Relaxed structures from a DFT study of these cases, among others:
- tricarbonyl(2,3-dimethylbutadiene)ruthenium adsorbed on a full inhibitor layer of butanal (bound by butanal → C4H7O* + ½ H2; 3.8 per nm²) on bare Ru(0001)
- the reaction Ru(dmbd)(CO)3 → Ru(dmbd)(CO)2* + CO* (Ru(dmbd)(CO)3 = tricarbonyl(2,3-dimethylbutadiene)ruthenium) at a full inhibitor layer of butanal (bound by butanal → C4H7O* + ½ H2; 3.8 per nm²) on bare Ru(0001)
- the reaction Ru(dmbd)(CO)3 → C9H9O3Ru* + H* (by C-H scission; Ru(dmbd)(CO)3 = tricarbonyl(2,3-dimethylbutadiene)ruthenium) at a full inhibitor layer of butanal (bound by butanal → C4H7O* + ½ H2; 3.8 per nm²) on bare Ru(0001)
- the reaction [C4H7O]* + Ru(dmbd)(CO)3 → [C4H7O]Ru(dmbd)(CO)2* + CO (Ru(dmbd)(CO)3 = tricarbonyl(2,3-dimethylbutadiene)ruthenium) at a full inhibitor layer of butanal (bound by butanal → C4H7O* + ½ H2; 3.8 per nm²) on bare Ru(0001)
- tricarbonyl(2,3-dimethylbutadiene)ruthenium adsorbed on a full inhibitor layer of butanal (bound by butanal → C4H7O* + ½ H2; 3.8 per nm²), less one molecule per cell, on bare Ru(0001)
- the reaction Ru(dmbd)(CO)3 → Ru(dmbd)(CO)2* + CO* (Ru(dmbd)(CO)3 = tricarbonyl(2,3-dimethylbutadiene)ruthenium) at a full inhibitor layer of butanal (bound by butanal → C4H7O* + ½ H2; 3.8 per nm²), less one molecule per cell, on bare Ru(0001)
- the reaction [C4H7O]* + Ru(dmbd)(CO)3 → [C4H7O]Ru(dmbd)(CO)2* + CO (Ru(dmbd)(CO)3 = tricarbonyl(2,3-dimethylbutadiene)ruthenium) at a full inhibitor layer of butanal (bound by butanal → C4H7O* + ½ H2; 3.8 per nm²), less one molecule per cell, on bare Ru(0001)
- the reaction Ru(dmbd)(CO)3 → C9H9O3Ru* + H* (by C-H scission; Ru(dmbd)(CO)3 = tricarbonyl(2,3-dimethylbutadiene)ruthenium) at a full inhibitor layer of butanal (bound by butanal → C4H7O* + ½ H2; 3.8 per nm²), less one molecule per cell, on bare Ru(0001)

They can include metastable forms and reference structures, such as a clean host or a free molecule. Learned potentials proposed many of the starting structures, and made any amorphous part.

A slab (C24H42O6Ru100), relaxed in r2SCAN+rVV10 with the first 50 atoms held:
172
Lattice="13.485 0 0 -6.7425 11.6784 0 0 0 25" pbc="T T F"
Ru 0 1.557 6
Ru 2.697 1.557 6
Ru 5.394 1.557 6
Ru 8.091 1.557 6
Ru 10.788 1.557 6
Ru -1.349 3.893 6
Ru 1.348 3.893 6
Ru 4.045 3.893 6
Ru 6.742 3.893 6
Ru 9.439 3.893 6
Ru -2.697 6.229 6
Ru 0 6.229 6
Ru 2.697 6.229 6
Ru 5.394 6.229 6
Ru 8.091 6.229 6
Ru -4.046 8.564 6
Ru -1.349 8.564 6
Ru 1.348 8.564 6
Ru 4.045 8.564 6
Ru 6.742 8.564 6
Ru -5.394 10.9 6
Ru -2.697 10.9 6
Ru 0 10.9 6
Ru 2.697 10.9 6
Ru 5.394 10.9 6
Ru 1.348 0.779 8.126
Ru 4.045 0.779 8.126
Ru 6.742 0.779 8.126
Ru 9.439 0.779 8.126
Ru 12.136 0.779 8.126
Ru 0 3.114 8.126
Ru 2.697 3.114 8.126
Ru 5.394 3.114 8.126
Ru 8.091 3.114 8.126
Ru 10.788 3.114 8.126
Ru -1.349 5.45 8.126
Ru 1.348 5.45 8.126
Ru 4.045 5.45 8.126
Ru 6.742 5.45 8.126
Ru 9.439 5.45 8.126
Ru -2.697 7.786 8.126
Ru 0 7.786 8.126
Ru 2.697 7.786 8.126
Ru 5.394 7.786 8.126
Ru 8.091 7.786 8.126
Ru -4.046 10.121 8.126
Ru -1.349 10.121 8.126
Ru 1.348 10.121 8.126
Ru 4.045 10.121 8.126
Ru 6.742 10.121 8.126
Ru 10.796 1.536 10.243
Ru 2.691 1.56 10.249
Ru 8.085 1.557 10.246
Ru 4.036 3.896 10.249
Ru 9.433 3.885 10.241
Ru -0.001 6.22 10.242
Ru 5.385 6.216 10.247
Ru 8.087 6.234 10.232
Ru -1.354 8.567 10.234
Ru 6.749 8.556 10.234
Ru -5.398 10.894 10.248
Ru -2.688 10.9 10.246
Ru 2.701 10.89 10.243
Ru 5.373 10.901 10.248
Ru -0.015 1.554 10.251
Ru 5.379 1.552 10.25
Ru -1.352 3.882 10.271
Ru 1.352 3.885 10.257
Ru 6.731 3.894 10.266
Ru -2.697 6.234 10.275
Ru 2.694 6.224 10.258
Ru -4.047 8.561 10.271
Ru 1.353 8.558 10.254
Ru 4.036 8.567 10.256
Ru -0.018 10.909 10.257
Ru 1.339 0.769 12.283
Ru 6.748 0.797 12.309
Ru 12.121 0.76 12.292
Ru 2.748 3.13 12.32
Ru 5.385 3.118 12.281
Ru 8.141 3.131 12.271
Ru 10.725 3.119 12.31
Ru -1.298 5.442 12.298
Ru 1.297 5.465 12.321
Ru 4.034 5.459 12.279
Ru 9.436 5.454 12.267
Ru 0.007 7.788 12.288
Ru 2.675 7.76 12.297
Ru 5.37 7.77 12.265
Ru 8.08 7.751 12.329
Ru -4.058 10.115 12.285
Ru -1.332 10.114 12.32
Ru 1.349 10.107 12.269
Ru 6.725 10.143 12.29
Ru 9.371 0.744 12.394
Ru 3.971 0.787 12.397
Ru -0.086 3.065 12.393
Ru 6.703 5.422 12.365
Ru -2.682 7.759 12.377
Ru 4.001 10.069 12.391
O 9.276 2.982 14.11
O 0.086 5.337 14.086
C 2.668 0.529 14.186
H 1.586 0.92 14.155
H 7.206 1.42 14.165
H 5.588 8.207 14.191
C -1.411 8.429 14.249
C 5.394 9.335 14.193
C 8.159 0.806 14.268
O 3.15 2.889 14.332
O 7.816 7.414 14.339
H -0.434 7.848 14.32
O -1.301 9.742 14.325
O 6.459 10.074 14.332
C 9.309 1.656 14.384
C 0.254 4.032 14.406
C 7.644 6.101 14.356
H -4.417 10.066 14.4
C 3.536 1.63 14.485
C -0.827 3.137 14.525
H -1.819 3.599 14.541
H 8.545 5.48 14.539
H 3.307 7.692 14.506
C 6.393 5.451 14.556
C -2.593 7.708 14.588
C 4.066 9.703 14.567
H 0.882 10.44 14.749
H 5.578 3.467 14.755
H 1.22 3.78 14.844
H 5.561 6.116 14.788
H -3.036 5.596 14.872
H -3.427 8.337 14.883
H 12.329 1.038 14.961
C -3.997 10.927 14.98
H 10.104 1.347 15.064
C 3.203 8.6 15.139
H 2.146 8.866 15.103
H 4.013 10.661 15.081
H 4.378 1.456 15.164
H 7.283 3.613 15.188
H -2.952 10.683 15.169
C 1.236 11.349 15.25
C 6.316 4.116 15.256
C -0.69 1.927 15.413
C -2.521 6.418 15.382
H 0.368 1.677 15.522
H -1.482 6.097 15.464
H 2.195 11.117 15.714
H 5.978 0.193 15.869
H -5.851 11.155 16.091
C 6.959 0.039 16.323
C -4.793 10.986 16.283
H 4.641 7.894 16.61
C 3.598 8.219 16.566
H 11.141 2.468 16.722
C 5.892 4.276 16.715
H 9.302 6.902 16.689
H 7.251 0.956 16.842
C 12.194 2.184 16.795
H 4.901 4.731 16.782
C -3.134 6.607 16.768
H -4.699 10.043 16.826
H 2.334 0.113 16.916
H 2.968 7.41 16.941
H 0.117 10.918 17.059
H 5.853 3.308 17.22
H 3.489 9.076 17.237
H -0.766 3.003 17.293
H 6.596 4.915 17.255
H -3.078 5.683 17.348
H -2.608 7.389 17.323
H 12.267 1.297 17.427

A slab (C33H52O9Ru101, net moment 1 μB), relaxed in r2SCAN+rVV10 with the first 50 atoms held:
195
Lattice="13.485 0 0 -6.7425 11.6784 0 0 0 30" pbc="T T F"
Ru 0 1.557 6
Ru 2.697 1.557 6
Ru 5.394 1.557 6
Ru 8.091 1.557 6
Ru 10.788 1.557 6
Ru -1.349 3.893 6
Ru 1.348 3.893 6
Ru 4.045 3.893 6
Ru 6.742 3.893 6
Ru 9.439 3.893 6
Ru -2.697 6.229 6
Ru 0 6.229 6
Ru 2.697 6.229 6
Ru 5.394 6.229 6
Ru 8.091 6.229 6
Ru -4.046 8.564 6
Ru -1.349 8.564 6
Ru 1.348 8.564 6
Ru 4.045 8.564 6
Ru 6.742 8.564 6
Ru -5.394 10.9 6
Ru -2.697 10.9 6
Ru 0 10.9 6
Ru 2.697 10.9 6
Ru 5.394 10.9 6
Ru 1.348 0.779 8.126
Ru 4.045 0.779 8.126
Ru 6.742 0.779 8.126
Ru 9.439 0.779 8.126
Ru 12.136 0.779 8.126
Ru 0 3.114 8.126
Ru 2.697 3.114 8.126
Ru 5.394 3.114 8.126
Ru 8.091 3.114 8.126
Ru 10.788 3.114 8.126
Ru -1.349 5.45 8.126
Ru 1.348 5.45 8.126
Ru 4.045 5.45 8.126
Ru 6.742 5.45 8.126
Ru 9.439 5.45 8.126
Ru -2.697 7.786 8.126
Ru 0 7.786 8.126
Ru 2.697 7.786 8.126
Ru 5.394 7.786 8.126
Ru 8.091 7.786 8.126
Ru -4.046 10.121 8.126
Ru -1.349 10.121 8.126
Ru 1.348 10.121 8.126
Ru 4.045 10.121 8.126
Ru 6.742 10.121 8.126
Ru 10.793 1.537 10.242
Ru -0.013 1.552 10.245
Ru 2.692 1.558 10.247
Ru 5.381 1.551 10.246
Ru 8.084 1.557 10.247
Ru 4.037 3.892 10.243
Ru 9.432 3.885 10.243
Ru -0.003 6.22 10.239
Ru 8.088 6.231 10.23
Ru -1.354 8.569 10.234
Ru 1.353 8.558 10.248
Ru 6.748 8.555 10.234
Ru -5.395 10.896 10.244
Ru -2.684 10.9 10.246
Ru 2.704 10.888 10.244
Ru 5.372 10.901 10.247
Ru -1.353 3.881 10.268
Ru 1.35 3.884 10.258
Ru 6.728 3.895 10.266
Ru -2.698 6.233 10.274
Ru 2.696 6.225 10.26
Ru 5.389 6.217 10.251
Ru -4.045 8.56 10.267
Ru 4.034 8.564 10.257
Ru -0.017 10.909 10.255
Ru 1.345 0.772 12.282
Ru 6.745 0.795 12.31
Ru 12.121 0.762 12.287
Ru 2.747 3.119 12.314
Ru 5.38 3.122 12.277
Ru 8.136 3.13 12.273
Ru 10.729 3.122 12.308
Ru -1.295 5.439 12.291
Ru 4.054 5.454 12.304
Ru 9.434 5.455 12.268
Ru 0.005 7.791 12.287
Ru 2.67 7.779 12.315
Ru 5.372 7.778 12.269
Ru 8.085 7.753 12.32
Ru -4.052 10.115 12.279
Ru -1.325 10.11 12.323
Ru 1.359 10.098 12.27
Ru 6.737 10.15 12.276
Ru 9.369 0.748 12.387
Ru 3.978 0.786 12.389
Ru -0.087 3.057 12.386
Ru 6.699 5.423 12.372
Ru 1.288 5.46 12.356
Ru -2.684 7.757 12.374
Ru 4.012 10.067 12.394
H 2.696 6.202 13.352
O 9.22 2.977 14.121
O 0.019 5.303 14.101
C 2.676 0.525 14.187
H 1.593 0.911 14.166
H 7.167 1.381 14.159
C -1.41 8.394 14.247
C 5.484 9.425 14.225
C 8.135 0.782 14.25
O 3.161 2.881 14.329
C 7.651 6.121 14.338
O 7.835 7.436 14.323
H -0.44 7.8 14.317
H 5.657 8.307 14.263
O -1.28 9.706 14.323
O 6.56 10.155 14.31
C 9.267 1.653 14.383
C 0.186 3.99 14.4
H -4.411 10.061 14.365
C 3.545 1.622 14.487
C -0.9 3.097 14.492
H -1.888 3.57 14.505
H 8.545 5.493 14.523
C 6.397 5.492 14.571
C -2.606 7.697 14.586
C 4.167 9.844 14.582
H 0.924 10.393 14.726
H -3.081 5.584 14.808
H 5.582 6.178 14.808
H 12.264 0.992 14.927
H 1.14 3.734 14.862
H -3.422 8.348 14.883
H 3.637 7.822 15.04
C -3.967 10.908 14.951
H 4.142 10.858 14.985
H 10.061 1.345 15.064
H 7.162 3.551 15.056
H 5.399 3.674 15.093
H -2.918 10.658 15.102
H 4.393 1.448 15.158
C 1.246 11.317 15.227
C 6.33 4.198 15.344
H 2.314 8.934 15.265
C -0.785 1.89 15.39
C -2.589 6.394 15.361
C 3.392 8.83 15.397
H 0.271 1.652 15.548
H -1.562 6.052 15.485
H 1.951 5.824 15.652
H 2.215 11.119 15.685
H 5.974 0.094 15.863
H 3.31 4.649 16.089
H -5.765 11.175 16.15
C -4.711 10.935 16.284
C 0.221 11.65 16.307
C 2.592 5.393 16.409
H 0.19 6.622 16.495
H 10.978 2.415 16.622
H 9.174 6.876 16.586
C 12.036 2.165 16.739
C -3.273 6.558 16.715
H 7.233 0.895 16.827
C 6.389 4.466 16.849
H -4.648 9.959 16.77
H 2.483 0.002 16.941
H 0.863 8.201 16.903
C 3.781 8.965 16.87
H 4.86 8.84 16.992
H 0.154 10.845 17.043
H 7.355 4.896 17.123
H -0.97 3.018 17.223
H 5.612 5.173 17.153
H 10.223 5.622 17.276
H -2.77 7.319 17.318
C 0.454 7.276 17.325
H 3.521 9.956 17.255
H 12.119 1.304 17.405
H 6.252 3.545 17.421
H 3.285 8.222 17.492
C 2.471 5.742 17.769
H -0.454 7.541 17.868
C 1.457 6.658 18.248
O 1.408 1.841 18.427
H 3.869 4.278 18.511
C 1.283 2.932 18.759
C 3.25 5.11 18.827
Ru 1.178 4.737 19.369
C -0.744 4.776 19.41
O -1.889 4.81 19.451
H 3.74 5.747 19.556
C 1.435 6.929 19.647
H 0.606 7.523 20.015
H 2.358 7.056 20.198
C 1.487 4.38 21.208
O 1.699 4.213 22.32

A slab (C32H52O8Ru101), relaxed in r2SCAN+rVV10 with the first 50 atoms held:
193
Lattice="13.485 0 0 -6.7425 11.6784 0 0 0 30" pbc="T T F"
Ru 0 1.557 6
Ru 2.697 1.557 6
Ru 5.394 1.557 6
Ru 8.091 1.557 6
Ru 10.788 1.557 6
Ru -1.349 3.893 6
Ru 1.348 3.893 6
Ru 4.045 3.893 6
Ru 6.742 3.893 6
Ru 9.439 3.893 6
Ru -2.697 6.229 6
Ru 0 6.229 6
Ru 2.697 6.229 6
Ru 5.394 6.229 6
Ru 8.091 6.229 6
Ru -4.046 8.564 6
Ru -1.349 8.564 6
Ru 1.348 8.564 6
Ru 4.045 8.564 6
Ru 6.742 8.564 6
Ru -5.394 10.9 6
Ru -2.697 10.9 6
Ru 0 10.9 6
Ru 2.697 10.9 6
Ru 5.394 10.9 6
Ru 1.348 0.779 8.126
Ru 4.045 0.779 8.126
Ru 6.742 0.779 8.126
Ru 9.439 0.779 8.126
Ru 12.136 0.779 8.126
Ru 0 3.114 8.126
Ru 2.697 3.114 8.126
Ru 5.394 3.114 8.126
Ru 8.091 3.114 8.126
Ru 10.788 3.114 8.126
Ru -1.349 5.45 8.126
Ru 1.348 5.45 8.126
Ru 4.045 5.45 8.126
Ru 6.742 5.45 8.126
Ru 9.439 5.45 8.126
Ru -2.697 7.786 8.126
Ru 0 7.786 8.126
Ru 2.697 7.786 8.126
Ru 5.394 7.786 8.126
Ru 8.091 7.786 8.126
Ru -4.046 10.121 8.126
Ru -1.349 10.121 8.126
Ru 1.348 10.121 8.126
Ru 4.045 10.121 8.126
Ru 6.742 10.121 8.126
Ru 2.684 1.56 10.232
Ru 5.395 1.56 10.24
Ru 10.783 1.565 10.229
Ru 0.007 6.217 10.25
Ru 5.395 6.212 10.242
Ru 8.07 6.229 10.238
Ru -1.35 8.558 10.225
Ru 1.352 8.561 10.245
Ru 4.042 8.565 10.239
Ru 6.752 8.553 10.244
Ru -2.692 10.886 10.235
Ru -0.008 10.905 10.24
Ru 5.397 10.895 10.238
Ru -0.002 1.563 10.272
Ru 8.084 1.553 10.268
Ru -1.351 3.88 10.268
Ru 1.348 3.892 10.252
Ru 4.055 3.877 10.274
Ru 6.711 3.893 10.288
Ru 9.442 3.877 10.257
Ru -2.696 6.238 10.252
Ru 2.693 6.234 10.256
Ru -4.053 8.554 10.276
Ru -5.405 10.899 10.256
Ru 2.686 10.909 10.257
Ru 3.982 0.722 12.313
Ru 1.347 0.769 12.279
Ru 6.743 0.764 12.276
Ru 12.134 0.787 12.272
Ru 2.686 3.103 12.29
Ru 8.061 3.095 12.29
Ru 10.761 3.097 12.336
Ru -1.366 5.434 12.274
Ru 1.355 5.449 12.313
Ru 4.053 5.427 12.287
Ru 9.449 5.45 12.276
Ru 0.036 7.767 12.289
Ru 2.719 7.807 12.308
Ru 5.333 7.756 12.35
Ru 8.097 7.766 12.333
Ru -4.059 10.112 12.286
Ru -1.301 10.104 12.283
Ru 1.353 10.135 12.269
Ru 4.1 10.147 12.261
Ru 6.68 10.137 12.321
Ru 9.402 0.741 12.387
Ru 0.02 3.096 12.391
Ru 5.336 3.054 12.403
Ru 6.734 5.395 12.392
Ru -2.65 7.752 12.361
H 9.177 5.664 14.128
C 8.113 6.147 14.15
H -0.145 7.897 14.148
C -1.19 8.453 14.127
H 3.196 8.482 14.122
O 5.302 9.983 14.066
C 4.134 7.842 14.232
H -4.071 10.003 14.174
C 4.571 1.09 14.345
C 10.403 1.413 14.32
O 10.531 2.736 14.332
O 1.228 5.28 14.342
O -1.114 9.747 14.308
C 3.252 0.519 14.381
H 8.332 3.421 14.353
C 1.183 3.973 14.384
H -1.054 5.834 14.429
O 8.094 7.433 14.371
C 5.301 8.66 14.359
H 11.335 0.823 14.472
O 4.799 2.417 14.506
H 2.166 3.456 14.523
C 7.112 5.206 14.546
C -2.264 7.601 14.538
H 5.404 0.429 14.598
C 9.184 0.729 14.596
H 2.474 1.248 14.608
C 0.004 3.22 14.623
H 3.662 5.755 14.699
H -0.883 3.816 14.81
H 8.356 1.38 14.869
C -3.77 10.81 14.925
H -0.31 1.096 14.973
H 6.12 8.325 14.995
H 3.28 10.485 15.015
H 6.77 3.18 15.138
C 7.609 3.883 15.067
H -2.673 5.541 15.075
H 6.284 5.628 15.105
C -1.851 6.256 15.081
H -3.086 8.086 15.062
C 3.917 6.706 15.202
H 1.524 10.558 15.188
H -2.847 10.389 15.319
C 2.458 11.11 15.367
C 0.079 1.98 15.487
H -5.858 11.002 15.489
H 1.889 7.316 15.637
H 1.123 1.755 15.711
H 4.839 6.537 15.752
C -4.899 10.742 15.944
H 9.319 4.554 16.218
C 2.803 7.067 16.181
H 6.536 0.481 16.29
H -4.982 9.727 16.335
C 8.385 4.013 16.378
C -1.259 6.348 16.487
H -0.389 7.008 16.503
H 11.777 2.42 16.637
H -1.799 11.524 16.611
C -0.657 2.178 16.81
Ru 5.138 2.614 16.837
H 8.641 3.033 16.789
H -0.946 5.365 16.843
H 3.1 7.929 16.785
H -4.711 11.423 16.776
H 2.58 6.237 16.851
C 2.641 11.37 16.865
H 10.333 0.202 17.044
C 5.679 0.561 16.991
H 7.799 4.563 17.117
H -2 6.747 17.184
H 8.582 0.312 17.273
C 4.952 4.47 17.258
H -0.599 1.275 17.422
H -0.206 2.992 17.382
H 2.65 10.433 17.426
C 3.551 2.214 17.536
O 4.918 5.436 17.889
H 0.21 9.957 17.861
O 2.527 1.95 18.013
C 6.105 0.179 18.368
H -1.399 9.866 18.548
H 6.944 3.097 18.572
C -0.442 10.395 18.625
C 5.993 2.562 18.746
C 6.262 1.178 19.246
H 5.458 3.156 19.494
H -0.015 10.176 19.604
C 6.694 1.061 20.673
H 7.58 1.676 20.862
H 6.927 0.037 20.963
H 5.913 1.433 21.344

A slab (C29H45O8Ru101), relaxed in r2SCAN+rVV10 with the first 50 atoms held:
183
Lattice="13.485 0 0 -6.7425 11.6784 0 0 0 27.5" pbc="T T F"
Ru 0 1.557 6
Ru 2.697 1.557 6
Ru 5.394 1.557 6
Ru 8.091 1.557 6
Ru 10.788 1.557 6
Ru -1.349 3.893 6
Ru 1.348 3.893 6
Ru 4.045 3.893 6
Ru 6.742 3.893 6
Ru 9.439 3.893 6
Ru -2.697 6.229 6
Ru 0 6.229 6
Ru 2.697 6.229 6
Ru 5.394 6.229 6
Ru 8.091 6.229 6
Ru -4.046 8.564 6
Ru -1.349 8.564 6
Ru 1.348 8.564 6
Ru 4.045 8.564 6
Ru 6.742 8.564 6
Ru -5.394 10.9 6
Ru -2.697 10.9 6
Ru 0 10.9 6
Ru 2.697 10.9 6
Ru 5.394 10.9 6
Ru 1.348 0.779 8.126
Ru 4.045 0.779 8.126
Ru 6.742 0.779 8.126
Ru 9.439 0.779 8.126
Ru 12.136 0.779 8.126
Ru 0 3.114 8.126
Ru 2.697 3.114 8.126
Ru 5.394 3.114 8.126
Ru 8.091 3.114 8.126
Ru 10.788 3.114 8.126
Ru -1.349 5.45 8.126
Ru 1.348 5.45 8.126
Ru 4.045 5.45 8.126
Ru 6.742 5.45 8.126
Ru 9.439 5.45 8.126
Ru -2.697 7.786 8.126
Ru 0 7.786 8.126
Ru 2.697 7.786 8.126
Ru 5.394 7.786 8.126
Ru 8.091 7.786 8.126
Ru -4.046 10.121 8.126
Ru -1.349 10.121 8.126
Ru 1.348 10.121 8.126
Ru 4.045 10.121 8.126
Ru 6.742 10.121 8.126
Ru -0.013 1.559 10.244
Ru 2.687 1.561 10.241
Ru 8.081 1.564 10.24
Ru 10.793 1.555 10.22
Ru 0.001 6.222 10.242
Ru 8.089 6.227 10.24
Ru 6.739 8.546 10.244
Ru -1.36 8.563 10.236
Ru 1.347 8.559 10.244
Ru 4.042 8.56 10.235
Ru -2.697 10.909 10.239
Ru -0.01 10.909 10.239
Ru 2.701 10.884 10.227
Ru 5.378 10.9 10.245
Ru 5.388 1.545 10.263
Ru -1.358 3.89 10.267
Ru 1.355 3.889 10.252
Ru 4.036 3.882 10.258
Ru 6.757 3.909 10.279
Ru 9.432 3.898 10.25
Ru -2.704 6.236 10.285
Ru 2.687 6.229 10.252
Ru 5.422 6.204 10.266
Ru -4.041 8.559 10.268
Ru -5.411 10.884 10.258
Ru 9.4 0.723 12.323
Ru 1.32 0.75 12.277
Ru 6.763 0.766 12.291
Ru 12.136 0.779 12.268
Ru 2.712 3.108 12.322
Ru 5.366 3.078 12.292
Ru 8.158 3.088 12.336
Ru 10.742 3.111 12.296
Ru -1.31 5.449 12.299
Ru 4.01 5.441 12.277
Ru 1.271 5.469 12.311
Ru 0.024 7.793 12.286
Ru 2.698 7.795 12.299
Ru 8.085 7.822 12.315
Ru -4.056 10.117 12.276
Ru 1.368 10.118 12.253
Ru 4.1 10.126 12.295
Ru 6.676 10.133 12.297
Ru -1.313 10.155 12.291
Ru 3.961 0.79 12.381
Ru -0.073 3.085 12.386
Ru 9.433 5.494 12.41
Ru -2.656 7.786 12.383
Ru 5.334 7.753 12.352
Ru 6.725 5.427 12.517
C 6.409 4.14 14
C 8.44 6.378 14.043
C 2.614 0.459 14.147
H 1.512 0.806 14.12
O 9.392 2.74 14.1
O 0.045 5.361 14.082
C 4.065 7.615 14.188
H -0.184 8.101 14.215
H 3.074 8.189 14.175
C -1.19 8.67 14.16
H -4.189 9.939 14.25
O 5.039 9.852 14.18
C 8.378 0.497 14.268
H 7.363 0.968 14.325
O 2.916 2.815 14.339
H 3.731 5.413 14.294
O -1.114 9.974 14.309
C 9.478 1.401 14.357
O 5.485 3.456 14.428
C 0.238 4.064 14.416
O 8.268 7.543 14.429
C 5.155 8.528 14.406
C 3.404 1.601 14.492
C -0.802 3.126 14.54
H 1.307 10.026 14.482
H -1.817 3.531 14.564
C -2.34 7.935 14.574
H 1.211 3.836 14.848
H 12.526 0.991 14.906
Ru 8.28 4.572 14.897
C 3.943 6.307 14.942
H -3.123 8.605 14.9
C -4.04 10.843 14.905
H 10.342 1.116 14.955
C 1.748 10.878 15.041
H -1.893 5.864 15.095
H 5.982 8.237 15.056
H 4.267 1.487 15.156
H 2.808 10.637 15.164
H -3.031 10.725 15.305
C -0.57 1.9 15.392
H 4.885 6.052 15.425
H 1.841 6.471 15.428
H 0.508 1.746 15.485
H -6.116 10.747 15.523
C -2.202 6.798 15.558
H 6.957 2.382 15.727
H 6.588 6.477 15.757
C 2.796 6.34 15.945
H -3.203 6.646 15.955
C -5.119 10.701 15.974
C 7.526 3.103 16.319
C 9.56 4.563 16.275
C 7.269 5.826 16.306
H -0.02 11.189 16.256
H -0.227 7.215 16.368
C 1.037 10.95 16.39
H 2.755 5.406 16.51
H -5.026 9.743 16.488
H 2.926 7.167 16.649
H 11.222 2.134 16.745
C -1.261 7.14 16.712
H -5.034 11.504 16.71
C 12.308 2.031 16.787
H 8.356 2.542 16.773
H 7.995 6.514 16.761
H 1.103 9.994 16.914
H 8.232 0.043 17.017
O 10.177 4.489 17.241
H -1.533 8.093 17.174
H -0.789 2.914 17.299
H 12.54 1.151 17.39
C 6.668 3.722 17.364
C 6.543 5.053 17.357
H -1.301 6.365 17.481
H 5.407 2.045 17.778
H 5.07 6.55 17.799
C 6.023 2.769 18.322
C 5.758 5.882 18.327
H 6.782 2.187 18.857
H 6.426 6.529 18.907
H 5.176 5.286 19.028
H 5.393 3.261 19.062
